Relaxed structures: P4/nmm ZrS(001) on Fm-3m Cu(100)

5 cells of ZrS(001) on 10 of Cu(100), with [2-10] along [01-2]; the film is strained by −0.6% and −0.6% in the plane and +1.1% along its normal. The learned potential PET-MAD placed the film on the substrate, for up to three pairs of terminations. DFT then relaxed up to 6 Å on each side of the interface, with the rest of the substrate held and the rest of the film rigid, and the same atoms of each slab alone.

The interface (70 Cu, 30 S and 30 Zr atoms), relaxed in r2SCAN+rVV10:
130
Lattice="2.5239 7.5718 0 -7.5718 2.5239 0 0 0 40.96" pbc="T T F"
Cu -5.048 2.523 6.803
Cu -2.524 2.523 6.803
Cu 0 2.523 6.803
Cu -5.048 5.047 6.803
Cu -2.524 5.047 6.803
Cu 0 5.047 6.803
Cu -5.048 7.571 6.803
Cu -2.524 7.57 6.803
Cu 0 7.57 6.803
Cu 2.524 7.571 6.803
Cu -1.263 1.261 8.521
Cu -6.311 3.785 8.521
Cu -3.787 3.785 8.521
Cu -1.263 3.784 8.521
Cu 1.261 3.784 8.521
Cu -3.787 6.308 8.521
Cu -1.263 6.308 8.521
Cu 1.261 6.308 8.521
Cu -3.787 8.832 8.521
Cu -1.263 8.832 8.521
Cu 0.001 0.001 10.298
Cu -5.047 2.525 10.298
Cu -2.523 2.525 10.298
Cu 0.001 2.525 10.298
Cu -5.047 5.049 10.298
Cu -2.523 5.049 10.298
Cu 0.001 5.049 10.298
Cu -5.047 7.573 10.298
Cu -2.523 7.573 10.298
Cu 0.001 7.573 10.298
Cu -3.786 1.262 12.052
Cu -1.262 1.262 12.052
Cu -6.31 3.786 12.052
Cu -3.786 3.786 12.052
Cu -1.262 3.786 12.052
Cu 1.262 3.786 12.052
Cu -3.786 6.31 12.052
Cu -1.262 6.31 12.052
Cu 1.262 6.31 12.052
Cu -3.786 8.834 12.052
Cu 0 0.001 13.873
Cu -5.038 2.526 13.866
Cu -2.53 2.537 13.87
Cu -0.001 2.534 13.866
Cu -2.524 5.048 13.892
Cu -0.012 5.042 13.869
Cu -5.035 5.054 13.87
Cu -5.045 7.562 13.866
Cu -2.518 7.56 13.87
Cu -0.01 7.57 13.866
Cu -1.289 1.29 15.649
Cu 1.236 6.283 15.649
Cu -3.788 1.263 15.702
Cu -6.282 3.813 15.652
Cu -3.776 3.785 15.736
Cu -1.263 3.798 15.733
Cu 1.262 3.786 15.702
Cu -3.785 6.299 15.735
Cu -1.274 6.309 15.733
Cu -3.758 8.807 15.652
Cu -0.001 0.003 17.275
Cu -0.013 2.499 17.448
Cu -5.034 7.601 17.449
Cu 0.026 7.559 17.442
Cu -5.077 2.537 17.456
Cu -2.547 2.538 17.533
Cu -2.524 5.045 17.537
Cu -0.014 5.027 17.533
Cu -5.031 5.072 17.536
Cu -2.501 7.554 17.536
S -2.034 1.525 19.664
S -6.045 4.595 19.668
S 1.036 5.533 19.658
S -2.972 8.607 19.66
S -2.502 5.065 19.819
Zr -7.552 2.54 20.179
Zr -4.033 3.07 20.237
Zr -0.508 3.535 20.238
Zr -4.498 6.595 20.234
Zr -0.974 7.061 20.237
Zr -1.997 1.53 22.356
Zr -6.04 4.559 22.357
Zr -2.504 5.065 22.437
Zr 1.031 5.573 22.353
Zr -3.01 8.602 22.354
S -7.552 2.541 22.927
S -4.023 3.038 22.911
S -0.476 3.547 22.913
S -4.532 6.586 22.91
S -0.985 7.094 22.913
S -1.999 1.533 25.165
S -6.037 4.562 25.165
S -2.504 5.066 25.165
S 1.03 5.571 25.165
S -3.009 8.6 25.165
Zr -7.551 2.543 25.818
Zr -4.018 3.047 25.818
Zr -0.484 3.552 25.818
Zr -4.522 6.581 25.818
Zr -0.989 7.085 25.818
Zr -1.998 1.532 27.87
Zr -6.037 4.561 27.87
Zr -2.503 5.066 27.87
Zr 1.03 5.571 27.87
Zr -3.008 8.599 27.87
S -7.552 2.542 28.523
S -4.018 3.047 28.523
S -0.485 3.551 28.523
S -4.523 6.58 28.523
S -0.989 7.085 28.523
S -1.999 1.524 30.857
S -6.037 4.553 30.857
S -2.504 5.058 30.857
S 1.03 5.562 30.857
S -3.009 8.591 30.857
Zr -7.552 2.533 31.591
Zr -4.019 3.037 31.591
Zr -0.485 3.542 31.591
Zr -4.523 6.571 31.591
Zr -0.99 7.076 31.591
Zr -2.003 1.523 33.526
Zr -6.041 4.552 33.526
Zr -2.508 5.056 33.526
Zr 1.026 5.561 33.526
Zr -3.012 8.59 33.526
S -7.557 2.533 34.264
S -4.024 3.037 34.264
S -0.49 3.542 34.264
S -4.528 6.571 34.264
S -0.995 7.076 34.264

The strained slab of P4/nmm ZrS(001) alone (30 S and 30 Zr atoms), relaxed in r2SCAN+rVV10:
60
Lattice="2.5239 7.5718 0 -7.5718 2.5239 0 0 0 28" pbc="T T F"
S -2.001 1.542 6.788
S -6.039 4.571 6.788
S -2.506 5.076 6.788
S 1.028 5.58 6.788
S -3.01 8.609 6.788
Zr -7.554 2.552 7.463
Zr -4.02 3.057 7.463
Zr -0.487 3.561 7.463
Zr -4.525 6.59 7.463
Zr -0.991 7.095 7.463
Zr -2 1.542 9.522
Zr -6.038 4.57 9.522
Zr -2.505 5.075 9.522
Zr 1.029 5.58 9.522
Zr -3.01 8.608 9.522
S -7.553 2.551 10.07
S -4.019 3.056 10.07
S -0.486 3.561 10.07
S -4.524 6.589 10.07
S -0.991 7.094 10.07
S -2 1.542 12.323
S -6.039 4.571 12.323
S -2.505 5.076 12.323
S 1.028 5.581 12.323
S -3.01 8.609 12.323
Zr -7.553 2.552 12.975
Zr -4.019 3.057 12.975
Zr -0.486 3.561 12.975
Zr -4.524 6.59 12.975
Zr -0.99 7.095 12.975
Zr -2 1.542 15.027
Zr -6.038 4.57 15.027
Zr -2.505 5.075 15.027
Zr 1.029 5.58 15.027
Zr -3.009 8.609 15.027
S -7.553 2.551 15.68
S -4.02 3.056 15.68
S -0.486 3.561 15.68
S -4.524 6.59 15.68
S -0.991 7.094 15.68
S -2 1.533 18.014
S -6.039 4.562 18.014
S -2.505 5.067 18.014
S 1.028 5.572 18.014
S -3.01 8.6 18.014
Zr -7.553 2.542 18.748
Zr -4.02 3.047 18.748
Zr -0.486 3.551 18.748
Zr -4.525 6.58 18.748
Zr -0.991 7.085 18.748
Zr -2.004 1.532 20.683
Zr -6.042 4.561 20.683
Zr -2.509 5.066 20.683
Zr 1.025 5.57 20.683
Zr -3.014 8.599 20.683
S -7.559 2.542 21.421
S -4.025 3.047 21.421
S -0.491 3.551 21.421
S -4.53 6.58 21.421
S -0.996 7.085 21.421
